Relaxed structures from a DFT study of CCHO adsorbed on Ru(0001)

They can include metastable forms and reference structures, such as a clean host or a free molecule. Learned potentials proposed many of the starting structures, and made any amorphous part.

A slab (C2HORu64), relaxed in rev-vdW-DF2 with the first 32 atoms held:
68
Lattice="10.8425 0 0 -5.4212 9.3898 0 0 0 22.5" pbc="T T F"
Ru 0 1.565 6
Ru 2.711 1.565 6
Ru 5.421 1.565 6
Ru 8.132 1.565 6
Ru -1.355 3.912 6
Ru 1.355 3.912 6
Ru 4.066 3.912 6
Ru 6.777 3.912 6
Ru -2.711 6.26 6
Ru 0 6.26 6
Ru 2.711 6.26 6
Ru 5.421 6.26 6
Ru -4.066 8.607 6
Ru -1.355 8.607 6
Ru 1.355 8.607 6
Ru 4.066 8.607 6
Ru 1.355 0.783 8.138
Ru 4.066 0.783 8.138
Ru 6.777 0.783 8.138
Ru 9.487 0.783 8.138
Ru 0 3.13 8.138
Ru 2.711 3.13 8.138
Ru 5.421 3.13 8.138
Ru 8.132 3.13 8.138
Ru -1.355 5.477 8.138
Ru 1.355 5.477 8.138
Ru 4.066 5.477 8.138
Ru 6.777 5.477 8.138
Ru -2.711 7.825 8.138
Ru 0 7.825 8.138
Ru 2.711 7.825 8.138
Ru 5.421 7.825 8.138
Ru -1.346 8.598 10.233
Ru 0.007 1.558 10.272
Ru 2.703 1.567 10.273
Ru 5.442 1.568 10.253
Ru 8.154 1.563 10.272
Ru -1.343 3.899 10.277
Ru 1.359 3.907 10.275
Ru 4.075 3.911 10.274
Ru 6.781 3.907 10.26
Ru -2.694 6.243 10.26
Ru 0.001 6.272 10.285
Ru 2.714 6.259 10.271
Ru 5.43 6.258 10.269
Ru -4.062 8.612 10.274
Ru 1.346 8.6 10.284
Ru 4.072 8.605 10.271
Ru 6.828 0.8 12.332
Ru 9.491 0.77 12.331
Ru 4.086 0.866 12.319
Ru 0.004 3.133 12.332
Ru 5.432 3.122 12.324
Ru 8.124 3.129 12.328
Ru 2.722 3.172 12.333
Ru -1.347 5.42 12.332
Ru 1.343 5.499 12.339
Ru 4.07 5.482 12.329
Ru 6.784 5.468 12.332
Ru 2.68 7.824 12.341
Ru 5.424 7.807 12.336
Ru 1.382 0.773 12.444
Ru -2.808 7.741 12.353
Ru 0.028 7.82 12.452
C -1.475 8.61 13.571
C 3.441 0.281 14.413
O 2.161 0.653 14.37
H 4.018 0.664 15.268

A slab (C2HORu64), relaxed in rev-vdW-DF2 with the first 32 atoms held:
68
Lattice="10.8425 0 0 -5.4212 9.3898 0 0 0 22.5" pbc="T T F"
Ru 0 1.565 6
Ru 2.711 1.565 6
Ru 5.421 1.565 6
Ru 8.132 1.565 6
Ru -1.355 3.912 6
Ru 1.355 3.912 6
Ru 4.066 3.912 6
Ru 6.777 3.912 6
Ru -2.711 6.26 6
Ru 0 6.26 6
Ru 2.711 6.26 6
Ru 5.421 6.26 6
Ru -4.066 8.607 6
Ru -1.355 8.607 6
Ru 1.355 8.607 6
Ru 4.066 8.607 6
Ru 1.355 0.783 8.138
Ru 4.066 0.783 8.138
Ru 6.777 0.783 8.138
Ru 9.487 0.783 8.138
Ru 0 3.13 8.138
Ru 2.711 3.13 8.138
Ru 5.421 3.13 8.138
Ru 8.132 3.13 8.138
Ru -1.355 5.477 8.138
Ru 1.355 5.477 8.138
Ru 4.066 5.477 8.138
Ru 6.777 5.477 8.138
Ru -2.711 7.825 8.138
Ru 0 7.825 8.138
Ru 2.711 7.825 8.138
Ru 5.421 7.825 8.138
Ru 1.366 3.912 10.246
Ru 0.006 1.549 10.254
Ru 2.713 1.566 10.27
Ru 5.426 1.565 10.266
Ru 8.141 1.56 10.267
Ru -1.356 3.904 10.267
Ru 4.067 3.906 10.277
Ru 6.784 3.911 10.269
Ru 0.004 6.246 10.269
Ru 2.723 6.249 10.289
Ru -2.704 6.259 10.274
Ru 5.436 6.257 10.276
Ru -4.059 8.592 10.27
Ru -1.351 8.6 10.271
Ru 1.36 8.599 10.269
Ru 4.068 8.606 10.269
Ru 1.359 0.735 12.324
Ru 4.056 0.812 12.333
Ru 6.778 0.791 12.322
Ru 9.493 0.785 12.329
Ru 5.417 3.132 12.337
Ru 8.113 3.114 12.329
Ru 4.107 5.502 12.332
Ru 6.793 5.471 12.327
Ru -2.712 7.848 12.327
Ru 2.726 7.838 12.335
Ru 5.418 7.825 12.329
Ru 0.01 7.856 12.325
Ru -0.062 3.097 12.359
Ru 2.781 3.073 12.419
Ru -1.352 5.46 12.397
Ru 1.352 5.604 12.415
C 1.437 3.883 13.584
O -0.181 5.432 14.157
C 0.264 4.124 14.333
H -0.111 3.592 15.215

A slab (C2HORu64), relaxed in rev-vdW-DF2 with the first 32 atoms held:
68
Lattice="10.8425 0 0 -5.4212 9.3898 0 0 0 22.5" pbc="T T F"
Ru 0 1.565 6
Ru 2.711 1.565 6
Ru 5.421 1.565 6
Ru 8.132 1.565 6
Ru -1.355 3.912 6
Ru 1.355 3.912 6
Ru 4.066 3.912 6
Ru 6.777 3.912 6
Ru -2.711 6.26 6
Ru 0 6.26 6
Ru 2.711 6.26 6
Ru 5.421 6.26 6
Ru -4.066 8.607 6
Ru -1.355 8.607 6
Ru 1.355 8.607 6
Ru 4.066 8.607 6
Ru 1.355 0.783 8.138
Ru 4.066 0.783 8.138
Ru 6.777 0.783 8.138
Ru 9.487 0.783 8.138
Ru 0 3.13 8.138
Ru 2.711 3.13 8.138
Ru 5.421 3.13 8.138
Ru 8.132 3.13 8.138
Ru -1.355 5.477 8.138
Ru 1.355 5.477 8.138
Ru 4.066 5.477 8.138
Ru 6.777 5.477 8.138
Ru -2.711 7.825 8.138
Ru 0 7.825 8.138
Ru 2.711 7.825 8.138
Ru 5.421 7.825 8.138
Ru 0.007 1.561 10.266
Ru 2.715 1.566 10.274
Ru 5.428 1.565 10.275
Ru 8.138 1.56 10.267
Ru -1.347 3.907 10.269
Ru 1.363 3.906 10.264
Ru 4.073 3.908 10.255
Ru 6.782 3.911 10.265
Ru 2.721 6.244 10.283
Ru 5.423 6.247 10.281
Ru -2.701 6.258 10.268
Ru 0.002 6.258 10.27
Ru -4.063 8.601 10.273
Ru -1.348 8.594 10.268
Ru 1.366 8.598 10.273
Ru 4.072 8.601 10.263
Ru 4.068 0.742 12.327
Ru 1.358 0.786 12.336
Ru 6.776 0.785 12.334
Ru 9.49 0.779 12.327
Ru 0.022 3.129 12.334
Ru 8.116 3.13 12.332
Ru -1.354 5.46 12.329
Ru 1.315 5.496 12.324
Ru 6.827 5.5 12.326
Ru -2.716 7.819 12.328
Ru 0.013 7.821 12.329
Ru 2.7 7.833 12.327
Ru 5.439 7.837 12.326
Ru 2.619 3.067 12.396
Ru 5.517 3.068 12.39
Ru 4.068 5.568 12.438
C 4.072 3.723 13.577
O 4.07 5.695 14.665
C 4.085 4.434 14.812
H 4.111 3.987 15.82

A slab (C2HORu64), relaxed in rev-vdW-DF2 with the first 32 atoms held:
68
Lattice="10.8425 0 0 -5.4212 9.3898 0 0 0 22.5" pbc="T T F"
Ru 0 1.565 6
Ru 2.711 1.565 6
Ru 5.421 1.565 6
Ru 8.132 1.565 6
Ru -1.355 3.912 6
Ru 1.355 3.912 6
Ru 4.066 3.912 6
Ru 6.777 3.912 6
Ru -2.711 6.26 6
Ru 0 6.26 6
Ru 2.711 6.26 6
Ru 5.421 6.26 6
Ru -4.066 8.607 6
Ru -1.355 8.607 6
Ru 1.355 8.607 6
Ru 4.066 8.607 6
Ru 1.355 0.783 8.138
Ru 4.066 0.783 8.138
Ru 6.777 0.783 8.138
Ru 9.487 0.783 8.138
Ru 0 3.13 8.138
Ru 2.711 3.13 8.138
Ru 5.421 3.13 8.138
Ru 8.132 3.13 8.138
Ru -1.355 5.477 8.138
Ru 1.355 5.477 8.138
Ru 4.066 5.477 8.138
Ru 6.777 5.477 8.138
Ru -2.711 7.825 8.138
Ru 0 7.825 8.138
Ru 2.711 7.825 8.138
Ru 5.421 7.825 8.138
Ru 0.01 6.254 10.247
Ru 0.008 1.552 10.27
Ru 2.717 1.559 10.268
Ru 5.426 1.561 10.27
Ru 8.139 1.561 10.267
Ru -1.349 3.912 10.271
Ru 1.354 3.916 10.28
Ru 4.071 3.909 10.269
Ru 6.783 3.91 10.27
Ru -2.698 6.253 10.277
Ru 2.707 6.259 10.28
Ru 5.43 6.257 10.268
Ru -4.07 8.609 10.269
Ru -1.343 8.6 10.277
Ru 1.359 8.601 10.271
Ru 4.081 8.607 10.27
Ru 1.368 0.79 12.332
Ru 4.075 0.765 12.338
Ru 6.773 0.768 12.335
Ru 9.482 0.785 12.33
Ru 0.002 3.082 12.331
Ru 2.699 3.143 12.335
Ru 5.425 3.128 12.329
Ru 8.143 3.14 12.335
Ru 4.048 5.481 12.335
Ru 6.796 5.478 12.338
Ru -2.739 7.841 12.329
Ru 2.753 7.847 12.331
Ru 5.421 7.81 12.332
Ru -1.433 5.434 12.395
Ru 1.429 5.435 12.401
Ru -0.002 7.914 12.396
C -0.025 6.275 13.567
C -0.056 6.281 15.051
H -0.934 6.796 15.509
O 0.814 5.761 15.729

A slab (C2HORu64), relaxed in rev-vdW-DF2 with the first 32 atoms held:
68
Lattice="10.8425 0 0 -5.4212 9.3898 0 0 0 22.5" pbc="T T F"
Ru 0 1.565 6
Ru 2.711 1.565 6
Ru 5.421 1.565 6
Ru 8.132 1.565 6
Ru -1.355 3.912 6
Ru 1.355 3.912 6
Ru 4.066 3.912 6
Ru 6.777 3.912 6
Ru -2.711 6.26 6
Ru 0 6.26 6
Ru 2.711 6.26 6
Ru 5.421 6.26 6
Ru -4.066 8.607 6
Ru -1.355 8.607 6
Ru 1.355 8.607 6
Ru 4.066 8.607 6
Ru 1.355 0.783 8.138
Ru 4.066 0.783 8.138
Ru 6.777 0.783 8.138
Ru 9.487 0.783 8.138
Ru 0 3.13 8.138
Ru 2.711 3.13 8.138
Ru 5.421 3.13 8.138
Ru 8.132 3.13 8.138
Ru -1.355 5.477 8.138
Ru 1.355 5.477 8.138
Ru 4.066 5.477 8.138
Ru 6.777 5.477 8.138
Ru -2.711 7.825 8.138
Ru 0 7.825 8.138
Ru 2.711 7.825 8.138
Ru 5.421 7.825 8.138
Ru 1.376 3.929 10.242
Ru 6.77 3.931 10.223
Ru 4.073 8.607 10.25
Ru 0.005 1.551 10.273
Ru 2.719 1.563 10.266
Ru 5.428 1.566 10.268
Ru 8.144 1.551 10.277
Ru -1.362 3.918 10.258
Ru 4.074 3.904 10.269
Ru -2.691 6.247 10.281
Ru -0.01 6.249 10.281
Ru 2.724 6.263 10.28
Ru 5.425 6.26 10.277
Ru -4.061 8.598 10.274
Ru -1.347 8.601 10.265
Ru 1.365 8.595 10.27
Ru 6.744 0.749 12.328
Ru 1.4 0.751 12.338
Ru 4.07 0.785 12.329
Ru 0.074 3.111 12.333
Ru 2.712 3.129 12.321
Ru 5.439 3.131 12.328
Ru 1.395 5.513 12.321
Ru 4.081 5.464 12.333
Ru 6.763 5.485 12.326
Ru -2.704 7.827 12.33
Ru 0.002 7.827 12.333
Ru 2.724 7.842 12.332
Ru 5.423 7.844 12.331
Ru 8.056 3.071 12.357
Ru 9.506 0.844 12.467
Ru -1.335 5.456 12.453
C -1.416 2.525 13.694
O -1.019 4.795 14.38
C -0.714 3.497 14.467
H -0.047 3.223 15.298
